Relaxed crystal structures

EuCoGe3 (I4mm), relaxed in r2SCAN:
{"group": "I4mm", "cell": {"a": 4.288, "c": 9.834}, "sites": [["Eu", "2a", 0, 0, 0], ["Co", "2a", 0, 0, 0.339], ["Ge", "2a", 0, 0, 0.5691], ["Ge", "4b", 0, 0.5, 0.2457]]}

MnCoCuGe2 (Pmma), relaxed in r2SCAN:
{"group": "Pmma", "cell": {"a": 5.039, "b": 3.94, "c": 6.8}, "sites": [["Mn", "2e", 0.25, 0, 0.3371], ["Co", "2a", 0, 0, 0], ["Cu", "2d", 0, 0.5, 0.5], ["Ge", "2e", 0.25, 0, 0.7023], ["Ge", "2f", 0.25, 0.5, 0.1006]]}

MnCoCuGe2 (P3m1), relaxed in r2SCAN:
{"group": "P3m1", "cell": {"a": 4.023, "c": 5.02}, "sites": [["Mn", "1a", 0, 0, 0], ["Cu", "1a", 0, 0, 0.5081], ["Ge", "1b", "1/3", "2/3", 0.2496], ["Ge", "1c", "2/3", "1/3", 0.7247], ["Co", "1c", "2/3", "1/3", 0.2243]]}

MnCoCuGe2 (Pmma), relaxed in PBEsol:
{"group": "Pmma", "cell": {"a": 4.932, "b": 3.871, "c": 6.689}, "sites": [["Mn", "2e", 0.25, 0, 0.3445], ["Co", "2a", 0, 0, 0], ["Cu", "2d", 0, 0.5, 0.5], ["Ge", "2e", 0.25, 0, 0.7014], ["Ge", "2f", 0.25, 0.5, 0.1169]]}

Co2CuGe2 (Pmma), relaxed in r2SCAN:
{"group": "Pmma", "cell": {"a": 4.959, "b": 3.83, "c": 6.626}, "sites": [["Co", "2a", 0, 0, 0], ["Co", "2e", 0.25, 0, 0.3413], ["Cu", "2d", 0, 0.5, 0.5], ["Ge", "2e", 0.25, 0, 0.6968], ["Ge", "2f", 0.25, 0.5, 0.1217]]}

Co2CuGe2 (P3m1), relaxed in r2SCAN:
{"group": "P3m1", "cell": {"a": 3.917, "c": 4.895}, "sites": [["Co", "1a", 0, 0, 0], ["Cu", "1a", 0, 0, 0.5063], ["Ge", "1b", "1/3", "2/3", 0.1952], ["Ge", "1c", "2/3", "1/3", 0.7494], ["Co", "1c", "2/3", "1/3", 0.2521]]}

Gd3Co2Ge4 (C2/m), relaxed in r2SCAN:
{"group": "C2/m", "cell": {"a": 10.719, "b": 4.186, "c": 8.093, "beta": 107.59}, "sites": [["Gd", "2a", 0, 0, 0], ["Gd", "4i", 0.3759, 0, 0.3085], ["Co", "4i", 0.3104, 0, 0.6337], ["Ge", "4i", 0.1002, 0, 0.4007], ["Ge", "4i", 0.2891, 0, 0.9201]]}

LaCo2Ge2 (I4/mmm), relaxed in r2SCAN:
{"group": "I4/mmm", "cell": {"a": 4.141, "c": 10.112}, "sites": [["La", "2a", 0, 0, 0], ["Co", "4d", 0, 0.5, 0.25], ["Ge", "4e", 0, 0, 0.3621]]}
